Relaxed structures from a DFT study of the reaction Si-O + H2O → Si-OH + H-O of one molecule with one Si-O bond in amorphous Hf2Si2O5N2

They can include metastable forms, forms that only their symmetry keeps from distorting, and reference structures, such as a clean host or a free molecule. Many lattices were held, and may come from another functional. Learned potentials proposed many of the starting structures, and made any amorphous part.

A cell of the film with the gas or its products, at a minimum along the reaction's path (2 H, 20 Hf, 20 N, 51 O and 20 Si atoms), relaxed in r2SCAN+rVV10:
113
Lattice="11.173 -0.1768 -0.0694 -0.1798 10.9036 -0.0753 -0.0705 -0.0753 11.4822" pbc="T T T"
Si 7.175 10.195 -0.064
O 7.743 0.865 0.167
O 3.366 8.721 0.265
O 4.825 5.018 0.484
O 9.594 6.106 0.514
N 5.755 7.524 0.601
Hf 9.781 8.241 0.743
O 4.075 0.29 0.921
O 0.669 4.671 0.949
N 6.556 3.272 1.074
Hf 3.766 6.719 1.094
O 10.227 10.155 1.185
Si 7.456 1.91 1.422
O 1.276 1.418 1.609
O 6.935 9.825 1.565
Si 6.692 8.189 1.816
O 8.945 2.172 2.06
O 0.04 7.618 2.082
O 8.241 7.664 2.063
Si 0.328 0.208 2.217
O 3.145 4.95 2.179
Hf 1.832 3.472 2.264
Hf 10.501 5.468 2.355
O 3.583 2.397 2.471
Hf 4.992 3.949 2.468
O 6.567 1.269 2.638
Hf 3.211 0.423 2.728
O 5.8 5.707 2.932
N 3.188 7.59 2.913
N 1.253 10.125 2.942
O 8.75 5.148 3.092
N 11.042 3.583 3.178
Si 9.961 2.304 3.286
O 10.765 0.817 3.428
N 6.2 8.258 3.462
Hf 1.326 8.085 3.642
N 4.338 10.016 3.648
Hf 6.408 10.616 3.704
Hf 7.406 6.372 3.838
Si 4.488 8.246 3.752
O 2.18 3.685 4.312
O 5.343 3.605 4.424
O 8.328 -0.058 4.627
N 0.106 6.405 4.572
O 10.749 8.788 4.715
N 2.699 0.89 4.848
O 9.378 2.391 4.811
Hf 0.621 10.774 5.054
O 8.744 7.054 5.302
Si 2.333 2.436 5.357
Hf 0.12 4.305 5.363
O 4.307 7.896 5.356
O 1.989 9.257 5.411
Si 10.324 7.398 5.461
O 5.765 0.749 5.552
Si 9.041 0.961 5.663
Hf 3.808 10.162 5.651
Si 5.647 4.396 5.769
N 6.762 5.702 5.788
O 0.795 2.433 5.912
N 10.376 0.22 6.347
O 4.333 5.356 6.351
O 3.245 2.972 6.584
O 1.7 5.151 6.616
O 8.015 1.55 6.748
O 5.498 9.348 6.781
Si 6.387 1.582 6.852
N 5.886 3.245 7.022
Si 3.126 4.503 7.04
N 10.154 4.664 6.982
Hf 5.552 7.289 6.966
Hf 8.403 5.919 7.208
N 10.286 7.389 7.236
O 3.728 0.154 7.522
O 7.543 7.801 7.898
Si 10.832 0.367 7.955
Hf 0.589 6.189 7.987
O 1.275 0.202 8.06
O 6.16 0.873 8.294
O 7.95 4.02 8.387
O 6.158 5.714 8.408
Si 6.306 4.056 8.48
O 3.25 4.567 8.636
O 1.795 7.641 8.571
Hf 5.059 10.085 8.591
O 10.666 1.784 8.687
Si 2.71 0.462 8.767
Hf 9.964 3.554 8.826
O 4.968 7.911 8.839
O 9.86 10.193 8.787
Hf 9.342 8.34 8.912
O 3.031 1.952 9.3
O 8.914 6.242 9.443
N 0.371 4.951 9.589
N 3.163 10.17 9.729
Si 3.582 3.41 9.755
N 5.36 3.521 9.85
Hf 6.409 7.43 10.2
Hf 1.728 8.344 10.364
O 10.804 8.075 10.451
N 5.645 9.847 10.607
O 9.181 3.755 10.683
Si 8.767 5.286 10.788
N 8.064 8.776 10.78
O 0.877 10.57 10.812
H -0.094 10.653 10.843
O 7.109 5.382 10.932
O 2.541 3.781 10.973
Si 1.359 5.011 10.989
N 2.113 6.505 11.236
Si 4.031 10.006 11.215
Si 5.996 4.174 11.315
H 1.414 0.407 11.426

A cell of the film with the gas or its products, at a minimum along the reaction's path (2 H, 20 Hf, 20 N, 51 O and 20 Si atoms), relaxed in r2SCAN+rVV10:
113
Lattice="11.173 -0.1768 -0.0694 -0.1798 10.9036 -0.0753 -0.0705 -0.0753 11.4822" pbc="T T T"
Si 7.119 10.176 -0.077
O 7.696 0.843 0.142
O 3.33 8.629 0.34
O 4.826 4.978 0.482
O 9.615 6.116 0.481
N 5.75 7.494 0.622
Hf 9.795 8.266 0.717
O 0.679 4.607 0.931
O 4.066 0.229 0.985
N 6.579 3.269 1.067
Hf 3.787 6.662 1.141
O 10.284 10.161 1.108
Si 7.446 1.888 1.403
O 1.292 1.426 1.587
O 6.895 9.821 1.561
Si 6.69 8.183 1.822
O 8.947 2.137 2.015
O 0.04 7.609 2.055
O 8.25 7.688 2.053
Si 0.341 0.212 2.177
O 3.154 4.906 2.195
Hf 1.83 3.451 2.293
Hf 10.493 5.461 2.324
O 3.581 2.373 2.504
Hf 5.009 3.901 2.466
O 6.546 1.274 2.629
Hf 3.195 0.402 2.775
O 5.783 5.686 2.918
N 1.24 10.12 2.929
N 3.179 7.543 2.953
O 8.74 5.16 3.056
N 11.014 3.573 3.172
Si 9.937 2.287 3.26
O 10.76 0.81 3.392
N 6.18 8.244 3.464
Hf 1.318 8.07 3.636
N 4.296 9.991 3.69
Hf 6.344 10.607 3.685
Hf 7.385 6.359 3.831
Si 4.467 8.233 3.784
O 2.141 3.657 4.331
O 5.351 3.588 4.423
O 8.259 -0.096 4.612
N 0.102 6.399 4.556
O 10.708 8.775 4.688
O 9.294 2.364 4.758
N 2.646 0.871 4.887
Hf 0.58 10.741 5.039
Hf 0.115 4.308 5.341
O 8.737 7.023 5.292
Si 2.288 2.418 5.396
Si 10.313 7.386 5.447
O 4.302 7.892 5.389
O 1.951 9.22 5.389
O 5.682 0.735 5.564
Si 8.961 0.951 5.621
Hf 3.754 10.153 5.719
Si 5.633 4.388 5.768
N 6.747 5.694 5.78
O 0.758 2.464 5.966
N 10.322 0.246 6.276
O 4.322 5.347 6.348
O 3.242 2.963 6.578
O 1.695 5.136 6.613
O 7.949 1.508 6.739
O 5.449 9.352 6.844
Si 6.319 1.559 6.861
N 5.867 3.238 7.022
Si 3.122 4.491 7.046
N 10.137 4.644 6.963
Hf 5.533 7.289 6.99
Hf 8.389 5.91 7.187
N 10.284 7.384 7.221
O 3.516 -0.034 7.641
Si 10.724 0.333 7.89
O 7.53 7.774 7.898
O 1.153 0.141 8.024
Hf 0.555 6.143 7.969
O 6.042 0.847 8.287
O 7.943 4.015 8.362
O 6.147 5.707 8.406
Si 6.301 4.05 8.471
O 1.848 7.512 8.546
O 3.267 4.532 8.64
Hf 4.918 10.076 8.63
O 10.605 1.733 8.706
O 9.661 10.193 8.664
Hf 9.936 3.54 8.801
O 4.914 7.889 8.86
Hf 9.322 8.328 8.896
Si 2.488 0.424 8.965
O 3.209 1.885 9.194
O 8.974 6.206 9.411
N 0.384 4.877 9.57
Si 3.626 3.346 9.724
N 5.393 3.507 9.849
N 2.99 10.076 9.864
H 0.458 1.387 10.102
Hf 6.366 7.431 10.215
O 1.205 0.818 10.41
O 10.868 8.138 10.427
Hf 1.77 8.165 10.35
N 5.566 9.81 10.631
O 9.174 3.747 10.665
Si 8.778 5.284 10.768
N 8.031 8.76 10.773
O 2.546 3.657 10.937
O 7.121 5.39 10.92
Si 1.385 4.904 10.966
N 2.174 6.375 11.232
H 1.471 1.107 11.318
Si 6.015 4.168 11.308
Si 3.956 9.932 11.284

A cell of the film after the reaction (2 H, 20 Hf, 20 N, 51 O and 20 Si atoms), relaxed in r2SCAN+rVV10:
113
Lattice="11.173 -0.1768 -0.0694 -0.1798 10.9036 -0.0753 -0.0705 -0.0753 11.4822" pbc="T T T"
Si 7.152 10.181 -0.072
O 0.905 10.34 0.121
O 7.761 0.837 0.17
O 3.401 8.721 0.337
H 1.531 1.544 0.445
O 4.82 4.964 0.482
O 9.585 6.088 0.487
N 5.772 7.483 0.568
Hf 9.736 8.246 0.706
O 4.111 0.333 0.969
O 0.677 4.695 0.958
N 6.553 3.22 1.079
Hf 3.807 6.709 1.098
O 1.104 1.622 1.318
O 9.967 10.113 1.339
Si 7.513 1.889 1.423
O 6.899 9.793 1.556
Si 0.42 0.065 1.806
Si 6.685 8.156 1.796
O 9.019 2.209 1.978
O 0.041 7.623 2.011
O 8.227 7.625 2.038
O 3.169 4.972 2.206
Hf 1.843 3.56 2.333
Hf 10.484 5.48 2.329
O 3.512 2.392 2.467
Hf 5.005 3.913 2.466
O 6.681 1.247 2.683
Hf 3.307 0.382 2.792
N 1.343 10.17 2.764
O 5.799 5.672 2.909
N 3.208 7.573 2.915
O 8.743 5.132 3.075
O 10.978 0.853 3.203
Si 10.045 2.253 3.212
N 11.047 3.619 3.204
N 6.197 8.217 3.447
Hf 1.335 8.104 3.553
N 4.38 9.992 3.691
Hf 6.452 10.562 3.708
Hf 7.406 6.347 3.823
Si 4.494 8.217 3.773
O 5.344 3.575 4.421
O 2.216 3.734 4.364
N 0.134 6.447 4.526
O 10.738 8.81 4.602
O 8.17 10.671 4.613
O 9.367 2.224 4.695
Hf 0.58 10.809 4.842
N 2.687 0.906 4.857
O 8.762 7.054 5.257
O 1.97 9.281 5.274
Si 2.32 2.451 5.388
Hf 0.172 4.384 5.351
Si 10.337 7.44 5.409
O 4.302 7.876 5.371
O 5.762 0.715 5.548
Si 9.062 0.875 5.635
Hf 3.785 10.147 5.682
Si 5.661 4.367 5.765
N 6.773 5.678 5.776
O 0.779 2.501 5.915
N 10.461 0.205 6.3
O 4.356 5.332 6.35
O 3.227 2.975 6.624
O 1.731 5.224 6.642
O 8.033 1.481 6.72
Si 6.402 1.541 6.842
O 5.433 9.341 6.82
N 10.175 4.711 6.948
N 5.908 3.212 7.012
Hf 5.555 7.278 6.981
Si 3.134 4.518 7.056
Hf 8.422 5.929 7.157
N 10.299 7.443 7.192
O 3.598 0.086 7.565
O 7.524 7.779 7.833
Si 10.778 0.36 7.945
Hf 0.612 6.275 8.003
O 6.114 0.83 8.27
O 7.96 4.036 8.344
O 1.156 0.138 8.39
O 6.121 5.695 8.422
Si 6.314 4.04 8.468
O 10.613 1.814 8.602
Hf 4.988 10.068 8.636
O 3.269 4.577 8.652
O 1.792 7.701 8.652
O 9.662 10.25 8.713
Hf 9.98 3.594 8.778
Si 2.657 0.448 8.856
O 4.979 7.902 8.862
Hf 9.313 8.365 8.874
O 3.03 1.95 9.317
O 8.848 6.258 9.427
N 0.38 4.995 9.582
Si 3.59 3.409 9.759
N 5.37 3.486 9.841
N 3.087 10.18 9.835
Hf 6.434 7.354 10.173
O 10.753 8.072 10.375
Hf 1.706 8.357 10.486
O 9.193 3.748 10.635
N 5.606 9.896 10.624
N 8.023 8.758 10.748
Si 8.763 5.271 10.762
O 7.106 5.328 10.929
H 0.158 10.491 10.937
O 2.526 3.773 10.969
Si 1.361 5.024 10.99
Si 5.998 4.122 11.315
N 2.137 6.502 11.266
Si 4.017 10.025 11.276

A cell of the film with the gas or its products, at a minimum along the reaction's path (2 H, 20 Hf, 20 N, 51 O and 20 Si atoms), relaxed in r2SCAN+rVV10:
113
Lattice="11.4538 0.45 -0.1206 0.4542 11.0337 -0.2322 -0.1188 -0.2239 11.1051" pbc="T T T"
O 4.214 10.1 -0.209
N 7.697 6.597 -0.116
N 7.399 10.13 -0.098
Si 10.383 0.783 -0.023
N 4.614 7.135 0.12
Si 7.594 4.905 0.3
Hf 3.08 8.421 0.621
Hf 2.227 0.898 0.735
Hf 10.811 3.951 0.7
Si 6.179 6.902 0.72
O 9.552 1.909 0.807
O 0.263 0.137 1.014
O 0.631 8.552 0.972
O 4.117 1.506 1.157
O 8.781 4.305 1.23
O 2.922 4.437 1.214
N 6.244 5.239 1.32
O 11.521 5.589 1.388
Si 7.23 9.685 1.517
O 6.721 8.131 1.741
N 2.775 10.271 1.833
O 5.987 10.696 1.816
Hf 11.158 7.442 1.901
O 6.651 2.433 2.173
H 8.172 7.209 2.246
O 1.749 2.304 2.419
O 8.483 10.152 2.384
Hf 8.629 2.457 2.587
Si 2.71 3.673 2.594
Hf 0.79 9.939 2.561
O 10.489 3.6 2.842
O 8.979 7.07 2.8
O 1.628 7.166 2.762
O 4.181 8.444 2.946
Hf 5.114 1.368 3.005
O 4.208 3.216 3.123
Hf 6.02 4.362 3.128
O 10.822 9.165 3.217
Si 3.564 9.963 3.273
N 10.685 0.876 3.526
H 8.854 7.745 3.535
O 4.985 5.921 3.762
N 7.943 4.047 3.902
Hf 0.278 2.031 4.048
N 2.073 4.407 4.001
O 11.032 6.531 3.991
Hf 9.501 10.5 4.083
O 8.224 1.392 4.239
Si 4.581 7.413 4.223
N 4.033 0.137 4.28
Hf 9.721 5.024 4.289
N 2.183 9.918 4.37
Hf 1.518 6.357 4.518
O 5.891 8.094 4.818
O 8.347 8.967 4.778
O 5.907 2.565 4.951
N 3.223 7.428 5.233
N 10.535 3.375 5.418
O 1.915 2.231 5.534
Si 2.439 3.823 5.541
Si 7.063 8.69 5.729
Si 2.365 8.809 5.702
Hf 7.966 2.841 5.83
Hf 2.892 0.416 5.92
O 8.737 5.426 5.977
O 0.896 8.026 6.001
O 10.452 10.264 6.015
O 3.935 3.862 6.123
Si 5.092 2.78 6.366
O 1.701 5.009 6.428
O 6.514 10.033 6.404
O 7.964 0.967 6.606
O 10.018 7.597 6.669
Si 10.989 8.867 6.746
O 7.424 7.554 6.841
O 4.404 1.364 6.857
N 2.921 9.844 6.902
Si 10.761 3.445 7.107
Si 8.743 6.641 7.063
N 6.321 3.028 7.481
N 9.209 3.043 7.712
O 11.199 4.889 7.662
Hf 6.285 0.51 7.856
Hf 9.514 0.521 7.906
O 0.47 1.998 7.892
Si 1.149 5.195 8.028
O 11.112 9.508 8.238
O 0.777 6.706 8.393
N 8.803 5.887 8.582
N 8.41 10.964 8.713
O 5.37 10.471 8.796
Hf 3.388 9.982 8.894
Si 8.859 4.178 8.98
O 2.179 4.56 9.055
Si 6.017 3.255 9.208
O 8.645 8.369 9.279
N 10.678 1.072 9.545
Si 0.673 1.477 9.47
N 2.15 0.677 9.688
O 5.761 1.69 9.703
O 4.79 4.173 9.67
N 7.462 3.797 9.919
O 2.058 8.895 9.949
Si 8.552 9.842 9.94
O 10.078 4.199 10.044
Si 8.808 6.91 9.97
Hf 0.346 7.82 10.008
Hf 3.317 5.156 10.654
O 9.992 10.115 10.74
O 10.215 7.163 10.842
O 0.8 2.322 10.925
O 1.882 6.605 10.883
Hf 5.204 0.115 10.961

A cell of the film with the gas or its products, at a minimum along the reaction's path (2 H, 20 Hf, 20 N, 51 O and 20 Si atoms), relaxed in r2SCAN+rVV10:
113
Lattice="11.4538 0.45 -0.1206 0.4542 11.0337 -0.2322 -0.1188 -0.2239 11.1051" pbc="T T T"
N 7.647 6.486 -0.067
Si 10.453 0.766 -0.012
N 4.585 6.967 0.018
N 7.531 10.357 0.072
Si 7.562 4.77 0.255
Hf 3.183 8.333 0.602
O 9.66 1.975 0.727
Hf 10.783 3.998 0.701
Si 6.075 6.63 0.719
Hf 2.216 0.875 0.841
O 0.486 8.551 0.975
O 0.273 0.115 1.116
N 6.113 4.925 1.15
O 8.73 4.216 1.236
O 2.91 4.37 1.229
O 4.225 1.188 1.261
O 11.317 5.717 1.394
Si 7.941 10.17 1.682
N 2.826 10.181 1.814
Hf 10.902 7.588 1.867
O 6.32 7.587 2.004
H 7.271 7.786 2.086
O 8.632 8.644 2.064
O 6.658 2.331 2.208
O 9.072 11.19 2.239
O 1.815 2.261 2.436
Hf 8.623 2.362 2.504
O 6.58 10.542 2.462
Si 2.76 3.637 2.629
Hf 0.852 9.843 2.643
O 10.489 3.528 2.835
O 1.401 7.296 2.817
O 4.079 8.287 2.897
Hf 5.188 1.203 3.114
O 4.223 3.113 3.145
Hf 6.019 4.26 3.063
H 8.578 8.66 3.087
O 10.757 9.263 3.315
Si 3.572 9.831 3.276
O 4.97 5.791 3.737
N 11.041 0.799 3.865
N 7.915 4.068 3.894
O 10.74 6.598 3.856
N 2.034 4.401 3.989
Hf 0.381 2.097 4.085
N 4.437 11.07 4.057
Si 4.555 7.28 4.174
Hf 9.72 4.923 4.297
Hf 9.714 10.748 4.296
O 8.59 1.651 4.404
N 2.25 9.752 4.4
Hf 1.332 6.344 4.475
O 8.258 9.247 4.559
O 5.809 8.079 4.78
O 5.933 2.405 4.94
N 3.167 7.244 5.181
O 1.995 2.221 5.536
N 10.685 3.471 5.46
Si 2.472 3.832 5.536
Si 7.043 8.76 5.554
Si 2.411 8.661 5.726
Hf 2.83 0.315 5.905
Hf 7.979 2.915 5.871
O 8.702 5.313 6.013
O 0.891 7.95 6.012
O 3.991 3.851 6.06
O 10.512 10.216 6.148
Si 5.075 2.694 6.322
O 6.483 10.048 6.323
O 1.687 4.958 6.439
O 8.019 0.939 6.582
O 10.054 7.509 6.643
O 7.519 7.62 6.623
O 4.354 1.306 6.832
Si 11.024 8.77 6.831
N 2.931 9.722 6.938
Si 8.722 6.611 7.005
Si 10.829 3.466 7.151
N 6.306 2.941 7.445
N 9.266 3.021 7.724
O 11.171 4.928 7.737
Hf 6.288 0.487 7.796
Hf 9.52 0.531 7.956
O 0.557 2.049 7.956
Si 1.159 5.181 8.031
O 11.063 9.374 8.334
O 0.869 6.712 8.373
N 8.691 5.911 8.556
N 8.392 10.966 8.707
O 5.392 10.419 8.752
Hf 3.401 9.919 8.931
Si 8.849 4.192 8.952
O 2.145 4.496 9.064
Si 5.995 3.196 9.162
O 8.353 8.389 9.374
N 10.791 0.999 9.541
Si 0.752 1.472 9.517
O 4.749 4.101 9.572
O 5.733 1.64 9.673
N 2.224 0.646 9.803
N 7.458 3.723 9.85
Si 8.669 6.911 9.971
O 2.059 8.896 10.024
Si 8.549 9.881 9.961
O 10.028 4.255 10.057
Hf 0.378 7.743 10.056
Hf 3.305 5.05 10.637
O 10.121 7.207 10.746
O 10.006 10.128 10.712
O 4.296 9.614 10.848
Hf 5.229 0.042 10.893
O 1.882 6.555 10.926
O 0.793 2.332 10.965

A cell of the film after the reaction (2 H, 20 Hf, 20 N, 51 O and 20 Si atoms), relaxed in r2SCAN+rVV10:
113
Lattice="11.4538 0.45 -0.1206 0.4542 11.0337 -0.2322 -0.1188 -0.2239 11.1051" pbc="T T T"
Si 10.448 0.754 -0.006
N 7.638 6.459 -0.049
N 4.576 6.978 0.104
N 7.502 10.489 0.065
Si 7.557 4.744 0.276
Hf 3.126 8.345 0.575
Hf 10.778 4.011 0.722
Si 6.082 6.608 0.739
O 9.682 1.969 0.753
Hf 2.198 0.855 0.861
O 0.475 8.531 0.957
O 0.279 0.074 1.11
O 2.906 4.339 1.223
N 6.122 4.922 1.196
O 4.209 1.169 1.293
O 8.727 4.196 1.252
O 11.277 5.748 1.404
Si 7.963 10.167 1.651
O 8.693 8.648 1.763
N 2.833 10.135 1.832
Hf 10.823 7.628 1.851
H 7.879 8.031 1.887
O 6.508 7.593 1.996
O 6.667 2.314 2.226
O 9.078 11.18 2.238
O 1.805 2.244 2.449
H 5.839 8.175 2.407
Hf 8.639 2.343 2.53
O 6.594 10.473 2.473
Si 2.76 3.614 2.631
Hf 0.853 9.814 2.662
O 1.405 7.358 2.83
O 10.485 3.533 2.85
O 4.211 8.296 2.974
Hf 5.212 1.168 3.116
Hf 6.018 4.231 3.104
O 4.22 3.085 3.15
O 10.728 9.24 3.293
Si 3.584 9.82 3.301
O 4.977 5.786 3.766
N 11.051 0.782 3.86
N 7.919 4.048 3.911
O 10.741 6.595 3.859
N 2.036 4.408 3.975
Hf 0.366 2.084 4.096
N 4.439 11.072 4.066
Hf 9.713 4.93 4.316
Si 4.55 7.243 4.29
Hf 9.654 10.673 4.276
O 8.592 1.619 4.426
Hf 1.308 6.349 4.446
N 2.26 9.731 4.406
O 8.211 9.329 4.682
O 5.928 2.416 4.937
O 5.841 8.007 4.854
N 3.148 7.232 5.237
O 1.99 2.225 5.533
N 10.668 3.471 5.475
Si 2.461 3.838 5.525
Si 7.021 8.78 5.637
Si 2.387 8.661 5.748
Hf 2.827 0.323 5.912
Hf 7.978 2.907 5.877
O 3.982 3.872 6.043
O 8.674 5.338 6.015
O 0.863 7.957 6.001
O 10.502 10.235 6.148
Si 5.066 2.719 6.317
O 1.667 4.949 6.433
O 6.361 10.044 6.37
O 7.963 0.954 6.609
O 10.043 7.506 6.643
O 7.514 7.662 6.723
O 4.338 1.336 6.831
Si 10.996 8.781 6.82
N 2.894 9.739 6.947
Si 8.708 6.62 7.025
Si 10.822 3.467 7.165
N 6.292 2.985 7.439
N 9.257 3.021 7.734
Hf 6.259 0.502 7.799
O 11.165 4.928 7.754
Hf 9.494 0.541 7.951
O 0.551 2.052 7.972
Si 1.161 5.172 8.029
O 11.036 9.357 8.333
O 0.883 6.705 8.363
N 8.673 5.908 8.57
N 8.369 10.95 8.687
O 5.354 10.437 8.757
Hf 3.378 9.929 8.934
Si 8.842 4.189 8.966
O 2.152 4.487 9.062
Si 5.985 3.227 9.152
O 8.281 8.396 9.449
N 10.776 0.991 9.544
Si 0.735 1.473 9.534
O 5.689 1.672 9.649
O 4.764 4.158 9.585
N 2.211 0.652 9.827
N 7.452 3.709 9.865
Si 8.645 6.909 9.982
Hf 0.348 7.72 10.034
O 2.035 8.883 10.004
Si 8.51 9.905 9.973
O 10.019 4.245 10.071
Hf 3.292 5.055 10.65
O 10.12 7.179 10.706
O 9.978 10.132 10.714
Hf 5.185 0.087 10.878
O 1.872 6.541 10.905
O 4.266 9.617 10.85
O 0.776 2.324 10.987

A cell of the film after the gas was taken out (20 Hf, 20 N, 50 O and 20 Si atoms), relaxed in r2SCAN+rVV10:
110
Lattice="11.4538 0.45 -0.1206 0.4542 11.0337 -0.2322 -0.1188 -0.2239 11.1051" pbc="T T T"
O 4.201 10.13 -0.202
N 7.741 6.604 -0.084
N 7.391 10.101 -0.094
Si 10.378 0.774 -0.028
N 4.648 7.135 0.152
Si 7.625 4.913 0.325
Hf 3.112 8.437 0.608
Hf 2.245 0.896 0.721
Hf 10.822 3.919 0.694
O 9.54 1.89 0.808
Si 6.226 6.914 0.776
O 0.732 8.58 0.928
O 0.272 0.147 0.994
O 4.126 1.523 1.164
O 2.949 4.441 1.216
O 8.808 4.298 1.255
N 6.272 5.235 1.34
O 11.596 5.547 1.305
Si 7.228 9.669 1.53
Hf 11.297 7.421 1.777
O 6.716 8.143 1.787
N 2.78 10.285 1.833
O 5.99 10.704 1.82
O 6.669 2.417 2.22
O 8.485 10.211 2.347
O 1.762 2.305 2.414
Hf 0.785 9.959 2.54
Hf 8.662 2.417 2.615
Si 2.713 3.682 2.594
O 1.663 7.092 2.74
O 10.516 3.587 2.848
O 4.16 8.437 2.947
Hf 5.107 1.371 3.011
O 4.206 3.229 3.145
Hf 6.041 4.361 3.14
O 10.812 9.13 3.102
Si 3.558 9.962 3.274
N 10.675 0.885 3.494
O 5.005 5.918 3.774
O 10.873 6.538 3.753
N 7.976 4.035 3.918
Hf 0.309 2.012 4.038
N 2.038 4.417 3.994
Hf 9.482 10.446 4.045
Si 4.541 7.395 4.223
N 4.034 0.127 4.287
O 8.253 1.381 4.29
Hf 9.744 4.956 4.345
N 2.164 9.917 4.358
Hf 1.404 6.348 4.512
O 5.787 8.116 4.901
O 8.224 9.153 4.857
O 5.9 2.582 4.98
N 3.135 7.379 5.179
N 10.588 3.364 5.435
O 1.943 2.226 5.522
Si 2.431 3.83 5.53
Si 2.337 8.791 5.677
Si 6.974 8.739 5.777
Hf 2.914 0.402 5.931
Hf 7.939 2.825 5.854
O 8.73 5.423 5.996
O 0.848 8.024 5.965
O 10.446 10.284 6.002
O 3.921 3.896 6.126
Si 5.074 2.811 6.391
O 1.653 5.005 6.405
O 6.374 10.043 6.489
O 7.915 0.972 6.649
O 9.999 7.602 6.638
Si 10.956 8.883 6.726
O 7.406 7.575 6.842
O 4.381 1.399 6.885
N 2.927 9.803 6.882
Si 10.774 3.432 7.127
Si 8.719 6.655 7.063
N 6.309 3.054 7.502
N 9.211 3.04 7.714
O 11.21 4.87 7.7
Hf 6.27 0.533 7.889
Hf 9.493 0.523 7.905
O 0.479 1.977 7.889
Si 1.158 5.19 8.029
O 11.107 9.51 8.219
O 0.781 6.706 8.368
N 8.805 5.893 8.582
N 8.405 10.956 8.729
O 5.38 10.483 8.838
Hf 3.418 9.979 8.872
Si 8.863 4.183 8.982
O 2.219 4.58 9.035
Si 6.028 3.269 9.232
O 8.663 8.362 9.281
N 10.67 1.065 9.539
Si 0.675 1.454 9.464
N 2.151 0.657 9.671
O 5.771 1.704 9.729
O 4.803 4.184 9.689
N 7.475 3.807 9.937
O 2.115 8.852 9.89
O 10.078 4.194 10.049
Si 8.831 6.907 9.976
Hf 0.379 7.841 9.962
Si 8.55 9.83 9.952
Hf 3.34 5.172 10.665
O 10.001 10.099 10.745
O 10.269 7.168 10.812
O 0.813 2.307 10.909
O 1.892 6.602 10.886
Hf 5.221 0.12 10.986

A cell of the film with the gas or its products, at a minimum along the reaction's path (2 H, 20 Hf, 20 N, 51 O and 20 Si atoms), relaxed in r2SCAN+rVV10:
113
Lattice="10.8604 -0.0117 -0.0561 -0.0153 11.3344 -0.1012 -0.0542 -0.1021 10.9051" pbc="T T T"
Hf 2.648 7.041 0
Hf 5.623 2.936 0.092
N 9.371 4.772 0.227
O 7.495 9.781 0.164
Si 5.961 10.593 0.174
O 3.464 3.31 0.299
O 7.508 6.946 0.528
Hf 9.389 10.976 0.508
O 0.919 6.043 0.574
Hf 10.429 3.151 0.91
Si 10.831 7.353 0.945
Hf 5.549 5.979 1.142
Si 8.579 5.826 1.236
O 7.265 2.611 1.479
O 1.228 8.275 1.547
O 10.053 1.22 1.55
H 1.181 5.49 1.831
N 5.734 10.399 1.838
O 1.367 2.683 1.942
O 3.562 6.36 1.937
O 4.378 1.276 1.963
N 5.195 4.056 1.967
N 9.674 6.878 2.09
O 9.176 9.834 2.138
O 7.497 5.148 2.275
Hf 7.235 9.153 2.284
Hf 3.384 2.956 2.358
Si 6.72 3.671 2.562
O 3.197 10.18 2.618
Si 4.467 11.174 2.63
H 1.31 4.242 2.798
O 1.415 5.211 2.776
O 6.186 7.436 2.84
O 10.061 3.664 2.857
O 0.634 10.717 3.236
Hf 0.628 1.354 3.406
Hf 1.776 9.025 3.365
Si 3.101 5.883 3.512
O 3.296 4.296 3.846
Si 9.765 7.19 3.781
O 2.645 1.513 3.937
O 7.35 10.311 3.913
O 2.073 7.061 4.113
O 8.251 7.891 4.08
O 6.651 3.45 4.167
Hf 9.529 10.223 4.173
N 10.746 8.468 4.321
O 4.777 0.193 4.366
Si 10.243 4.206 4.388
Si 6.761 7.191 4.376
O 4.408 6.445 4.471
N 9.938 0.92 4.583
N 10.217 5.857 4.697
O 0.764 3.328 4.908
O 7.217 5.794 4.976
O 3.462 8.92 5.144
Si 3.527 1.057 5.332
N 9.013 3.537 5.354
Si 7.437 4.242 5.378
O 5.951 8.135 5.46
O 7.433 1.388 5.571
Si 8.985 1.839 5.578
Si 4.369 7.586 5.629
Hf 6.471 11.065 5.712
O 2.461 11.239 5.802
Hf 0.812 6.943 5.915
O 3.244 2.65 6.028
O 8.554 10.217 5.99
Si 1.831 3.577 6.188
N 2.013 5.257 6.352
O 4.851 1.051 6.507
Si 2.74 9.737 6.461
N 1.408 8.743 6.811
N 6.894 4.037 6.954
O 9.57 1.499 7.167
N 3.966 7.048 7.182
Hf 5.202 2.887 7.395
Si 3.043 5.714 7.646
N 3.987 9.904 7.575
N 1.217 2.944 7.669
Hf 8.915 10.767 7.799
N 6.909 0.043 7.92
O 3.96 4.359 7.938
O -0.029 6.718 7.85
Si 10.57 2.455 8.117
O 0.209 10.701 8.171
O 9.55 3.729 8.416
Si 7.844 4.077 8.394
O 9.147 8.949 8.505
O 6.481 8.119 8.586
Hf 0.421 8.572 8.646
O 8.206 5.651 8.824
Hf 4.575 8.31 8.853
Hf 4.255 0.051 9.042
O 4.32 2.202 9.059
N 7.003 2.753 9.137
N 2.249 5.615 9.237
Si 7.138 1.05 9.285
Hf 2.559 3.487 9.428
O 10.787 1.557 9.501
Hf 8.041 7.522 9.527
Si 0.802 0.17 9.566
O 2.35 0.512 9.597
Hf 10.649 5.418 9.554
O 2.19 8.386 9.652
O 8.597 0.45 9.842
N 4.66 9.859 10.18
N 10.139 7.463 10.307
O 0.755 3.71 10.361
N 5.996 0.719 10.489
O 5.861 4.737 10.485
O 4.543 7.039 10.585
O 0.223 10.505 10.642
